Relaxed structures: P-3m1 BaMg2P2(0001) on I-42d CuGaS2(110)

7 cells of BaMg2P2(0001) on 3 of CuGaS2(110), with [1-100] along [1-10]; the film is strained by +3.1% and −0.4% in the plane and −0.6% along its normal. The learned potential PET-MAD placed the film on the substrate, for up to three pairs of terminations. DFT then relaxed up to 6 Å on each side of the interface, with the rest of the substrate held and the rest of the film rigid, and the same atoms of each slab alone.

The interface (21 Ba, 36 Cu, 36 Ga, 42 Mg, 42 P and 72 S atoms), relaxed in r2SCAN+rVV10:
249
Lattice="4.3727 6.0972 0 -14.9392 6.0972 0 0 0 57.6" pbc="T T F"
S -3.189 2.336 7.034
S -11.691 8.434 7.034
S -5.254 8.434 7.034
S -7.486 5.406 7.358
S -1.048 5.406 7.358
S -9.55 11.504 7.358
Cu -7.807 3.237 7.887
Cu -1.369 3.237 7.887
Ga -12.011 6.47 7.879
Ga -5.573 6.471 7.879
Ga 0.864 6.471 7.879
Cu -9.871 9.334 7.887
Cu -4.084 2.87 9.055
Cu -12.586 8.968 9.055
Cu -6.149 8.968 9.055
S -10.68 5.25 9.233
S -4.242 5.25 9.233
S 2.195 5.25 9.233
Ga -8.563 6.092 9.23
Ga -2.126 6.092 9.23
Ga 4.312 6.092 9.23
S 0.088 2.283 9.266
S -8.414 8.38 9.266
S -1.976 8.38 9.266
S -3.174 2.287 11.099
Ga -7.451 3.061 11.11
Ga -1.013 3.061 11.11
S -7.455 5.346 11.117
S -1.018 5.346 11.117
Cu -11.732 6.092 11.095
Cu -5.294 6.093 11.095
Cu 1.143 6.093 11.095
S -11.676 8.384 11.099
S -5.239 8.384 11.099
Ga -9.515 9.158 11.11
S -9.52 11.443 11.117
Cu 0 0 12.986
S 0.029 2.285 12.987
Ga -4.251 3.049 12.986
Ga 2.186 3.049 12.986
S -10.657 5.336 12.984
S -4.219 5.337 12.984
S 2.218 5.337 12.984
Cu -8.502 6.097 12.986
Cu -2.065 6.097 12.986
S -8.472 8.382 12.987
S -2.035 8.382 12.987
Ga -6.316 9.146 12.986
S -3.187 2.288 14.863
Cu -7.47 3.049 14.861
Cu -1.032 3.049 14.861
S -7.44 5.334 14.86
S -1.003 5.334 14.86
Ga -11.721 6.097 14.861
Ga -5.283 6.097 14.861
Ga 1.154 6.097 14.861
S -11.689 8.385 14.863
S -5.252 8.385 14.863
Cu -9.534 9.146 14.861
S -9.505 11.431 14.86
Ga 0 0 16.737
S 0.031 2.288 16.735
Cu -4.251 3.049 16.737
Cu 2.186 3.049 16.737
S -10.659 5.334 16.739
S -4.221 5.334 16.739
S 2.216 5.334 16.739
Ga -8.502 6.097 16.737
Ga -2.065 6.097 16.737
S -8.47 8.385 16.735
S -2.033 8.385 16.735
Cu -6.316 9.146 16.737
S -3.189 2.285 18.611
Ga -7.47 3.049 18.613
Ga -1.032 3.049 18.613
S -7.438 5.337 18.615
S -1.001 5.337 18.615
Cu -11.721 6.097 18.613
Cu -5.283 6.097 18.613
Cu 1.154 6.097 18.613
S -11.691 8.382 18.611
S -5.254 8.382 18.611
Ga -9.534 9.146 18.613
S -9.503 11.434 18.615
Cu 0 0 20.489
S 0.029 2.285 20.491
Ga -4.251 3.049 20.489
Ga 2.186 3.049 20.489
S -10.657 5.336 20.487
S -4.219 5.337 20.487
S 2.218 5.337 20.487
Cu -8.502 6.097 20.489
Cu -2.065 6.097 20.489
S -8.472 8.382 20.491
S -2.035 8.382 20.491
Ga -6.316 9.146 20.489
S -3.187 2.288 22.366
Cu -7.47 3.049 22.364
Cu -1.032 3.049 22.364
S -7.44 5.334 22.363
S -1.003 5.334 22.363
Ga -11.721 6.097 22.364
Ga -5.283 6.097 22.364
Ga 1.154 6.097 22.364
S -11.689 8.385 22.366
S -5.252 8.385 22.366
Cu -9.534 9.146 22.364
S -9.505 11.431 22.363
Ga -0.015 0.03 24.202
S -10.637 5.322 24.201
S -4.178 5.282 24.185
S 2.226 5.314 24.237
S -8.479 8.364 24.201
S -1.97 8.38 24.185
Cu -6.347 9.146 24.225
S -0.003 2.319 24.255
Ga -8.476 6.075 24.264
Ga -2.046 6.104 24.263
Cu -12.747 9.105 24.311
Cu -4.166 2.985 24.383
Cu -5.371 6.138 25.917
Ga -7.466 3.069 25.981
S -5.224 8.383 26.047
S -9.422 11.407 26.029
Ga -1.211 3.102 26.07
Cu -11.659 6.1 26.052
Cu 1.204 6.19 26.059
Ga -9.509 9.124 26.078
S -7.461 5.33 26.152
S -0.949 5.38 26.172
S -11.662 8.364 26.232
S -3.307 2.317 26.42
Cu 4.053 6.183 27.405
S -4.087 5.448 27.653
S 0.036 2.243 27.801
S -8.24 8.301 27.795
S -10.699 5.241 27.901
S 2.165 5.281 27.996
S -2.252 8.44 27.979
Ga -6.016 9.081 28.082
Ga -12.743 9.093 28.157
Cu -1.852 5.972 28.291
Ga -4.727 3.497 28.449
Cu -8.907 6.336 28.662
Mg 0.726 6.591 29.589
Mg -7.763 4.036 29.849
Mg -4.097 6.053 29.936
Mg -0.473 3.023 30.034
Mg -11.518 6.281 29.994
Mg -11.162 11.101 30.101
Mg -7.958 8.494 30.207
P -5.266 8.348 30.308
P -1.362 5.454 30.525
P -12.542 8.778 30.487
P -5.277 3.867 30.781
P -8.951 6.25 30.943
P -1.703 1.062 31.113
P -8.778 10.715 31.052
Ba -2.825 3.433 32.798
Ba -2.352 7.766 32.788
Ba 1.161 5.12 32.887
Ba -6.469 6.055 32.85
Ba -14.1 6.914 32.891
Ba -10.178 8.598 32.88
Ba -6.137 10.365 32.873
P -0.284 3.109 34.943
P -7.936 3.98 34.943
P -3.928 5.722 34.943
P -11.58 6.593 34.943
P 0.08 7.464 34.943
P -7.571 8.335 34.943
P -11.215 10.948 34.943
Mg -1.75 1.065 35.696
Mg -5.394 3.678 35.696
Mg -1.385 5.42 35.696
Mg -9.037 6.291 35.696
Mg -5.029 8.033 35.696
Mg -12.681 8.904 35.696
Mg -8.673 10.646 35.696
Mg -0.274 3.123 37.548
Mg -7.925 3.994 37.548
Mg -3.917 5.736 37.548
Mg -11.569 6.607 37.548
Mg 0.091 7.478 37.548
Mg -7.561 8.349 37.548
Mg -11.205 10.962 37.548
P -1.741 1.077 38.302
P -5.385 3.69 38.302
P -1.376 5.432 38.302
P -9.028 6.303 38.302
P -5.02 8.045 38.302
P -12.672 8.916 38.302
P -8.664 10.658 38.302
Ba -2.834 3.401 40.39
Ba 1.174 5.143 40.39
Ba -6.478 6.014 40.39
Ba -14.129 6.885 40.39
Ba -2.47 7.756 40.39
Ba -10.121 8.627 40.39
Ba -6.113 10.369 40.39
P -0.284 3.109 42.475
P -7.936 3.98 42.475
P -3.928 5.722 42.475
P -11.58 6.593 42.475
P 0.08 7.464 42.475
P -7.571 8.335 42.475
P -11.215 10.948 42.475
Mg -1.75 1.065 43.228
Mg -5.394 3.678 43.228
Mg -1.385 5.42 43.228
Mg -9.037 6.291 43.228
Mg -5.029 8.033 43.228
Mg -12.681 8.904 43.228
Mg -8.673 10.646 43.228
Mg -0.274 3.123 45.081
Mg -7.925 3.994 45.081
Mg -3.917 5.736 45.081
Mg -11.569 6.607 45.081
Mg 0.091 7.478 45.081
Mg -7.561 8.349 45.081
Mg -11.205 10.962 45.081
P -1.741 1.077 45.834
P -5.385 3.69 45.834
P -1.376 5.432 45.834
P -9.028 6.303 45.834
P -5.02 8.045 45.834
P -12.672 8.916 45.834
P -8.664 10.658 45.834
Ba -2.84 3.392 47.9
Ba 1.169 5.135 47.9
Ba -6.483 6.005 47.9
Ba -14.135 6.877 47.9
Ba -2.475 7.748 47.9
Ba -10.127 8.619 47.9
Ba -6.119 10.361 47.9
P -0.286 3.106 50.057
P -7.938 3.977 50.057
P -3.93 5.719 50.057
P -11.582 6.59 50.057
P 0.079 7.461 50.057
P -7.573 8.332 50.057
P -11.217 10.945 50.057
Mg -1.755 1.061 50.59
Mg -5.399 3.674 50.59
Mg -1.391 5.416 50.59
Mg -9.042 6.287 50.59
Mg -5.034 8.029 50.59
Mg -12.686 8.9 50.59
Mg -8.678 10.642 50.59

The strained slab of P-3m1 BaMg2P2(0001) alone (21 Ba, 42 Mg and 42 P atoms), relaxed in r2SCAN+rVV10:
105
Lattice="4.3727 6.0972 0 -14.9392 6.0972 0 0 0 33.6" pbc="T T F"
Mg -0.269 3.127 6.598
Mg -7.921 3.998 6.598
Mg -3.913 5.74 6.598
Mg -11.565 6.611 6.598
Mg 0.095 7.482 6.598
Mg -7.557 8.354 6.598
Mg -11.2 10.967 6.598
P -1.735 1.08 7.132
P -5.379 3.693 7.132
P -1.371 5.435 7.132
P -9.022 6.306 7.132
P -5.014 8.048 7.132
P -12.666 8.919 7.132
P -8.658 10.661 7.132
Ba -2.827 3.406 9.288
Ba -10.479 4.277 9.288
Ba 1.181 5.148 9.288
Ba -6.471 6.019 9.288
Ba -14.122 6.89 9.288
Ba -2.462 7.761 9.288
Ba -10.114 8.632 9.288
P -0.28 3.108 11.354
P -7.932 3.979 11.354
P -3.924 5.721 11.354
P -11.576 6.592 11.354
P 0.084 7.463 11.354
P -7.568 8.334 11.354
P -11.211 10.947 11.354
Mg -1.746 1.064 12.107
Mg -5.39 3.677 12.107
Mg -1.382 5.419 12.107
Mg -9.034 6.29 12.107
Mg -5.025 8.032 12.107
Mg -12.677 8.903 12.107
Mg -8.669 10.645 12.107
Mg -0.27 3.122 13.96
Mg -7.922 3.993 13.96
Mg -3.913 5.735 13.96
Mg -11.565 6.606 13.96
Mg 0.095 7.477 13.96
Mg -7.557 8.348 13.96
Mg -11.201 10.961 13.96
P -1.737 1.076 14.714
P -5.381 3.689 14.714
P -1.373 5.431 14.714
P -9.025 6.302 14.714
P -5.016 8.044 14.714
P -12.668 8.915 14.714
P -8.66 10.657 14.714
Ba -2.83 3.4 16.802
Ba 1.178 5.142 16.802
Ba -6.474 6.013 16.802
Ba -14.126 6.884 16.802
Ba -2.466 7.755 16.802
Ba -10.118 8.626 16.802
Ba -6.109 10.368 16.802
P -0.28 3.108 18.886
P -7.932 3.979 18.886
P -3.924 5.721 18.886
P -11.576 6.592 18.886
P 0.084 7.463 18.886
P -7.568 8.334 18.886
P -11.211 10.947 18.886
Mg -1.746 1.064 19.64
Mg -5.39 3.677 19.64
Mg -1.382 5.419 19.64
Mg -9.034 6.29 19.64
Mg -5.025 8.032 19.64
Mg -12.677 8.903 19.64
Mg -8.669 10.645 19.64
Mg -0.27 3.122 21.492
Mg -7.922 3.993 21.492
Mg -3.913 5.735 21.492
Mg -11.565 6.606 21.492
Mg 0.095 7.477 21.492
Mg -7.557 8.348 21.492
Mg -11.201 10.961 21.492
P -1.737 1.076 22.246
P -5.381 3.689 22.246
P -1.373 5.431 22.246
P -9.025 6.302 22.246
P -5.016 8.044 22.246
P -12.668 8.915 22.246
P -8.66 10.657 22.246
Ba -2.836 3.391 24.312
Ba 1.172 5.134 24.312
Ba -6.479 6.005 24.312
Ba -14.131 6.876 24.312
Ba -2.471 7.747 24.312
Ba -10.123 8.618 24.312
Ba -6.115 10.36 24.312
P -0.282 3.105 26.468
P -7.934 3.976 26.468
P -3.926 5.718 26.468
P -11.578 6.589 26.468
P 0.082 7.46 26.468
P -7.57 8.331 26.468
P -11.213 10.944 26.468
Mg -1.751 1.06 27.002
Mg -5.395 3.673 27.002
Mg -1.387 5.415 27.002
Mg -9.039 6.286 27.002
Mg -5.03 8.028 27.002
Mg -12.682 8.899 27.002
Mg -8.674 10.641 27.002
